Relaxed surfaces of Ba3MnO5 (I4/mcm)

Miller indices refer to the conventional cell with roughly a = 7.3 Å, c = 11.7 Å. A slab's termination, or an adsorbate's site, needn't be the most stable one. Unless it was free, the lattice is the bulk crystal's, which may come from another functional.

A (101) slab (24 Ba, 8 Mn and 40 O atoms), relaxed in RPBE with the first 42 atoms held:
72
Lattice="7.996 0 0 -1.1488 13.1193 0 0 0 28.4232" pbc="T T F"
O 4.896 2.69 10.908
O 0.323 9.249 10.908
O 0 4.173 11.056
O 3.424 10.733 11.056
O 3.1 5.657 11.204
O 6.524 12.216 11.204
Ba 5.049 0.032 12.194
Ba 0.477 6.592 12.194
O 5.775 6.404 12.443
O 1.203 12.964 12.443
Ba 2.286 2.98 12.634
Mn 3.998 6.26 12.634
Ba 5.71 9.54 12.634
Mn -0.574 12.82 12.634
O 7.673 1.24 12.824
O 3.1 7.8 12.824
Ba 6.284 3.561 13.073
Ba 1.712 10.121 13.073
O 4.017 5.178 14.064
O -0.556 11.738 14.064
O 4.572 1.787 14.212
O 0 8.346 14.212
O 0.556 4.955 14.359
O 3.979 11.514 14.359
Ba 2.861 0.013 15.35
Ba 6.284 6.572 15.35
O 1.472 2.333 15.599
O 4.896 8.893 15.599
Ba 6.859 0.594 15.789
Mn 0.574 3.873 15.789
Ba 2.286 7.153 15.789
Mn 3.998 10.433 15.789
O 6.793 3.729 15.98
O 2.221 10.289 15.98
Ba 4.096 3.541 16.229
Ba -0.477 10.101 16.229
O 1.472 4.477 17.22
O 4.896 11.036 17.22
O 4.572 5.96 17.367
O 0 12.52 17.367
O 4.249 0.884 17.515
O -0.323 7.444 17.515
O -0.023 9.926 8.404
O -0.942 13.101 8.373
O 4.089 3.829 8.499
Ba 5.46 11.481 8.684
Ba 1.734 4.724 9.125
O 4.726 0.609 9.204
O 0.051 6.912 9.276
Mn 4.007 2.269 9.436
Mn -0.552 8.625 9.43
Ba 1.081 12.251 9.472
O 5.622 8.323 9.673
Ba 5.756 5.517 9.766
Ba 7.469 1.73 9.931
O 2.26 2.264 9.882
Ba 2.946 8.655 9.976
Ba 1.627 1.478 18.447
O 2.312 7.869 18.541
Ba 5.1 8.403 18.492
O 6.946 1.81 18.75
Ba 6.813 4.616 18.657
Mn 5.124 1.509 18.994
Mn 0.566 7.865 18.987
Ba 2.343 11.002 18.951
O 4.521 3.221 19.147
O -0.154 9.525 19.219
Ba 2.839 5.41 19.298
Ba 5.961 11.773 19.738
O 0.484 6.304 19.924
O 4.593 0.209 20.02
O 4.366 10.153 20.05

A (101) slab with H added as an adsorbate (24 Ba, 1 H, 8 Mn and 40 O atoms, net moment 1 μB), relaxed in RPBE with the first 51 atoms held:
73
Lattice="7.996 0 0 -1.1488 13.1193 0 0 0 28.4232" pbc="T T F"
O -0.942 13.101 7.123
O 4.089 3.829 7.249
O -0.023 9.926 7.154
Ba 5.46 11.481 7.434
Ba 1.734 4.724 7.875
O 4.726 0.609 7.954
O 0.051 6.912 8.026
Mn 4.007 2.269 8.186
Mn -0.552 8.625 8.18
Ba 1.081 12.251 8.222
O 5.622 8.323 8.423
Ba 5.756 5.517 8.516
O 2.26 2.264 8.632
Ba 7.469 1.73 8.681
Ba 2.946 8.655 8.726
O 4.896 2.69 9.658
O 0.323 9.249 9.658
O 0 4.173 9.806
O 3.424 10.733 9.806
O 3.1 5.657 9.954
O 6.524 12.216 9.954
Ba 5.049 0.032 10.944
Ba 0.477 6.592 10.944
O 5.775 6.404 11.193
O 1.203 12.964 11.193
Ba 2.286 2.98 11.384
Mn 3.998 6.26 11.384
Ba 5.71 9.54 11.384
Mn -0.574 12.82 11.384
O 7.673 1.24 11.574
O 3.1 7.8 11.574
Ba 6.284 3.561 11.823
Ba 1.712 10.121 11.823
O 4.017 5.178 12.814
O -0.556 11.738 12.814
O 4.572 1.787 12.962
O 0 8.346 12.962
O 0.556 4.955 13.109
O 3.979 11.514 13.109
Ba 2.861 0.013 14.1
Ba 6.284 6.572 14.1
O 1.472 2.333 14.349
O 4.896 8.893 14.349
Ba 6.859 0.594 14.539
Mn 0.574 3.873 14.539
Ba 2.286 7.153 14.539
Mn 3.998 10.433 14.539
O 6.793 3.729 14.73
O 2.221 10.289 14.73
Ba 4.096 3.541 14.979
Ba -0.477 10.101 14.979
O 4.549 1.056 15.963
O 1.431 4.384 16.046
O 4.89 10.964 16.025
O -0.103 12.674 16.144
O -0.622 7.44 16.192
O 4.571 5.954 16.285
Ba 5.05 8.365 17.222
Ba 1.636 1.666 17.281
Ba 6.732 4.721 17.375
O 2.397 8.027 17.371
Ba 2.244 10.953 17.621
Mn 4.92 1.454 17.666
O 6.795 1.457 17.749
Mn 0.472 7.914 17.656
O -0.086 9.761 17.74
O 4.32 3.131 17.818
Ba 2.73 5.507 18.103
Ba 6.282 11.88 18.114
O 3.663 0.413 18.436
O 0.365 6.266 18.549
O 4.423 10.275 19.124
H 4.272 10.121 20.068

A (101) slab with H added as an adsorbate (24 Ba, 1 H, 8 Mn and 40 O atoms, net moment 1 μB), relaxed in RPBE with the first 51 atoms held:
73
Lattice="7.996 0 0 -1.1488 13.1193 0 0 0 28.4232" pbc="T T F"
O -0.942 13.101 7.123
O 4.089 3.829 7.249
O -0.023 9.926 7.154
Ba 5.46 11.481 7.434
Ba 1.734 4.724 7.875
O 4.726 0.609 7.954
O 0.051 6.912 8.026
Mn 4.007 2.269 8.186
Mn -0.552 8.625 8.18
Ba 1.081 12.251 8.222
O 5.622 8.323 8.423
Ba 5.756 5.517 8.516
O 2.26 2.264 8.632
Ba 7.469 1.73 8.681
Ba 2.946 8.655 8.726
O 4.896 2.69 9.658
O 0.323 9.249 9.658
O 0 4.173 9.806
O 3.424 10.733 9.806
O 3.1 5.657 9.954
O 6.524 12.216 9.954
Ba 5.049 0.032 10.944
Ba 0.477 6.592 10.944
O 5.775 6.404 11.193
O 1.203 12.964 11.193
Ba 2.286 2.98 11.384
Mn 3.998 6.26 11.384
Ba 5.71 9.54 11.384
Mn -0.574 12.82 11.384
O 7.673 1.24 11.574
O 3.1 7.8 11.574
Ba 6.284 3.561 11.823
Ba 1.712 10.121 11.823
O 4.017 5.178 12.814
O -0.556 11.738 12.814
O 4.572 1.787 12.962
O 0 8.346 12.962
O 0.556 4.955 13.109
O 3.979 11.514 13.109
Ba 2.861 0.013 14.1
Ba 6.284 6.572 14.1
O 1.472 2.333 14.349
O 4.896 8.893 14.349
Ba 6.859 0.594 14.539
Mn 0.574 3.873 14.539
Ba 2.286 7.153 14.539
Mn 3.998 10.433 14.539
O 6.793 3.729 14.73
O 2.221 10.289 14.73
Ba 4.096 3.541 14.979
Ba -0.477 10.101 14.979
O 5.015 11.057 15.858
O -0.184 12.733 16.035
O 1.459 4.393 16.055
O -0.281 7.419 16.053
O 4.271 0.885 16.343
O 4.714 5.858 16.426
O 2.299 7.844 17.264
Ba 5.014 8.537 17.32
Ba 1.58 1.529 17.379
Ba 6.808 4.726 17.383
Mn 5.114 1.779 17.562
Mn 0.516 7.853 17.589
O 6.837 1.687 17.706
O -0.278 9.468 17.792
Ba 2.131 11.014 17.894
Ba 2.796 5.414 18.128
O 4.2 3.08 18.213
Ba 6.11 11.909 18.325
O 0.401 6.388 18.627
O 4.265 10.367 18.771
O 0.561 12.772 19.281
H 0.856 12.969 20.182

A (101) slab (24 Ba, 8 Mn and 40 O atoms), relaxed in RPBE with the first 51 atoms held:
72
Lattice="7.996 0 0 -1.1488 13.1193 0 0 0 28.4232" pbc="T T F"
O -0.942 13.101 7.123
O 4.089 3.829 7.249
O -0.023 9.926 7.154
Ba 5.46 11.481 7.434
Ba 1.734 4.724 7.875
O 4.726 0.609 7.954
O 0.051 6.912 8.026
Mn 4.007 2.269 8.186
Mn -0.552 8.625 8.18
Ba 1.081 12.251 8.222
O 5.622 8.323 8.423
Ba 5.756 5.517 8.516
O 2.26 2.264 8.632
Ba 7.469 1.73 8.681
Ba 2.946 8.655 8.726
O 4.896 2.69 9.658
O 0.323 9.249 9.658
O 0 4.173 9.806
O 3.424 10.733 9.806
O 3.1 5.657 9.954
O 6.524 12.216 9.954
Ba 5.049 0.032 10.944
Ba 0.477 6.592 10.944
O 5.775 6.404 11.193
O 1.203 12.964 11.193
Ba 2.286 2.98 11.384
Mn 3.998 6.26 11.384
Ba 5.71 9.54 11.384
Mn -0.574 12.82 11.384
O 7.673 1.24 11.574
O 3.1 7.8 11.574
Ba 6.284 3.561 11.823
Ba 1.712 10.121 11.823
O 4.017 5.178 12.814
O -0.556 11.738 12.814
O 4.572 1.787 12.962
O 0 8.346 12.962
O 0.556 4.955 13.109
O 3.979 11.514 13.109
Ba 2.861 0.013 14.1
Ba 6.284 6.572 14.1
O 1.472 2.333 14.349
O 4.896 8.893 14.349
Ba 6.859 0.594 14.539
Mn 0.574 3.873 14.539
Ba 2.286 7.153 14.539
Mn 3.998 10.433 14.539
O 6.793 3.729 14.73
O 2.221 10.289 14.73
Ba 4.096 3.541 14.979
Ba -0.477 10.101 14.979
O 4.995 11.059 15.883
O 4.485 1.09 16.009
O -0.251 7.529 16.02
O 1.449 4.372 16.055
O -0.12 12.671 16.143
O 4.735 5.898 16.413
Ba 1.589 1.568 17.299
O 2.314 7.81 17.258
Ba 5.089 8.43 17.289
Ba 6.727 4.528 17.448
Mn 0.527 7.855 17.589
Mn 4.904 1.491 17.704
O 6.766 1.626 17.791
Ba 2.263 11 17.769
O 4.364 3.187 17.879
O -0.225 9.502 17.851
Ba 2.793 5.389 18.089
Ba 6.092 11.831 18.286
O 3.7 0.41 18.482
O 0.37 6.37 18.578
O 4.362 10.303 18.737
